Relaxed structures from a DFT study of V on Ge's site at the extrinsic stacking fault on (111) in Ge (Fd-3m)

They can include metastable forms, forms that only their symmetry keeps from distorting, and reference structures, such as a clean host or a free molecule. Many lattices were held, and may come from another functional. Learned potentials proposed many of the starting structures, and made any amorphous part.

A periodic cell with the fault and a point defect at one site (167 Ge and 1 V atoms, charge +1, net moment 3 μB), relaxed in r2SCAN:
168
Lattice="12.0491 -6.9566 0 0 13.9131 0 0 0 22.9983" pbc="T T T"
Ge 6.028 -3.478 2.435
Ge 10.051 -3.481 2.431
Ge 0.003 0.001 2.432
Ge 4.011 -0.004 2.432
Ge 8.035 0.001 2.437
Ge 2.002 3.475 2.432
Ge 6.025 3.478 2.436
Ge 10.043 3.489 2.432
Ge 0.002 6.959 2.435
Ge 4.019 6.957 2.437
Ge 8.043 6.952 2.432
Ge 2.011 10.444 2.431
Ge 8.039 -4.639 3.25
Ge 1.998 -1.152 3.275
Ge 6.022 -1.157 3.253
Ge 10.043 -1.163 3.253
Ge 0.002 2.306 3.275
Ge 4.014 2.317 3.251
Ge 8.038 2.323 3.253
Ge 2.009 5.793 3.253
Ge 6.031 5.799 3.253
Ge 10.056 5.806 3.275
Ge 0.002 9.281 3.25
Ge 4.015 9.279 3.253
Ge 8.038 -4.637 5.706
Ge 2.024 -1.165 5.722
Ge 6.028 -1.16 5.709
Ge 10.045 -1.156 5.709
Ge 0.004 2.334 5.722
Ge 4.018 2.319 5.706
Ge 8.035 2.321 5.709
Ge 2.01 5.8 5.709
Ge 6.028 5.797 5.709
Ge 10.032 5.792 5.723
Ge 0.004 9.279 5.706
Ge 4.022 9.277 5.709
Ge 10.043 -5.797 6.539
Ge 4.025 -2.323 6.55
Ge 8.035 -2.319 6.536
Ge 2.008 1.159 6.539
Ge 6.024 1.159 6.536
Ge 10.042 1.161 6.536
Ge 0 4.646 6.55
Ge 4.016 4.637 6.536
Ge 2.009 8.117 6.536
Ge 6.027 8.115 6.536
Ge 0.001 11.596 6.539
Ge 8.027 4.634 6.55
Ge 10.039 -5.797 9.013
Ge 4.02 -2.322 9.021
Ge 8.032 -2.32 9.011
Ge 2.008 1.159 9.013
Ge 6.024 1.159 9.011
Ge 10.041 1.159 9.011
Ge -0.001 4.642 9.021
Ge 4.016 4.637 9.011
Ge 8.028 4.634 9.021
Ge 2.007 8.115 9.011
Ge 6.024 8.115 9.011
Ge 0 11.592 9.013
Ge 8.036 -4.636 9.843
Ge 2.013 -1.158 9.843
Ge 6.031 -1.156 9.843
Ge 10.042 -1.156 9.844
Ge 0.004 2.321 9.843
Ge 4.021 2.321 9.843
Ge 8.037 2.317 9.844
Ge 2.015 5.8 9.843
Ge 6.026 5.8 9.844
Ge 10.045 5.799 9.843
Ge 0.004 9.276 9.843
Ge 4.02 9.274 9.844
Ge 12.046 -4.641 12.291
Ge 6.022 -1.16 12.291
Ge 10.035 -1.162 12.292
Ge 4.015 2.317 12.292
Ge 8.031 2.314 12.292
Ge 12.046 2.314 12.292
Ge 2.007 5.794 12.291
Ge 6.02 5.797 12.292
Ge 10.038 5.795 12.292
Ge 4.011 9.271 12.292
Ge 8.028 9.274 12.292
Ge 2.004 12.752 12.291
Ge 6.021 -3.476 13.116
Ge 10.042 -3.479 13.121
Ge 0.001 0 13.124
Ge 4.017 0 13.12
Ge 8.033 0 13.125
Ge 2.009 3.478 13.12
Ge 6.029 3.48 13.117
Ge 10.042 3.478 13.121
Ge 0.001 6.952 13.116
Ge 4.017 6.956 13.125
Ge 8.034 6.957 13.121
Ge 2.009 10.435 13.121
Ge 6.017 -3.474 15.588
Ge 10.041 -3.481 15.595
Ge 0 -0.001 15.599
Ge 4.015 0.001 15.594
Ge 8.033 -0.001 15.599
Ge 2.009 3.476 15.594
Ge 6.033 3.482 15.589
Ge 10.043 3.479 15.595
Ge 0 6.947 15.588
Ge 4.017 6.956 15.599
Ge 8.034 6.957 15.595
Ge 2.006 10.435 15.595
Ge 12.047 -4.639 16.43
Ge 6.021 -1.159 16.425
Ge 10.039 -1.163 16.425
Ge 4.023 2.322 16.413
Ge 8.033 2.318 16.426
Ge 12.047 2.306 16.413
Ge 2.007 5.793 16.425
Ge 6.025 5.797 16.426
Ge 10.039 5.796 16.431
Ge 4.012 9.275 16.425
Ge 8.022 9.279 16.413
Ge 2.006 12.752 16.43
Ge 8.023 -4.632 18.861
Ge 2 -1.155 18.884
Ge 6.02 -1.159 18.881
Ge 10.043 -1.163 18.881
Ge 0 2.309 18.884
Ge 4.027 2.324 18.861
Ge 8.035 2.321 18.881
Ge 2.007 5.793 18.881
Ge 6.028 5.797 18.881
Ge 10.048 5.801 18.885
Ge 0 9.264 18.861
Ge 4.014 9.278 18.881
Ge 4.01 -2.317 19.707
Ge 8.03 -2.319 19.701
Ge 2.028 1.17 19.704
Ge 6.025 1.161 19.702
Ge 10.042 1.157 19.702
Ge -0.001 4.631 19.707
Ge 4.018 4.637 19.702
Ge 8.037 4.64 19.708
Ge 2.007 8.113 19.701
Ge 6.023 8.117 19.702
Ge 10.02 8.127 19.703
Ge -0.001 11.57 19.703
Ge 10.026 -5.789 22.15
Ge 4.01 -2.315 22.164
Ge 8.024 -2.308 22.158
Ge 10.038 1.147 22.159
Ge 2.027 1.17 22.151
Ge 6.039 1.163 22.158
Ge 0 4.63 22.164
Ge 4.027 4.647 22.158
Ge 8.04 4.642 22.165
Ge 2.014 8.103 22.158
Ge 6.013 8.119 22.159
Ge 0 11.577 22.15
Ge 6.021 -3.476 22.976
Ge 10.023 -3.479 22.968
V 0.002 0.001 22.959
Ge 4.027 0.015 22.97
Ge 8.033 -0.001 22.979
Ge 2.027 3.48 22.97
Ge 6.03 3.481 22.977
Ge 10.05 3.463 22.969
Ge 0 6.951 22.976
Ge 4.016 6.956 22.979
Ge 8.024 6.971 22.969
Ge 1.999 10.419 22.968
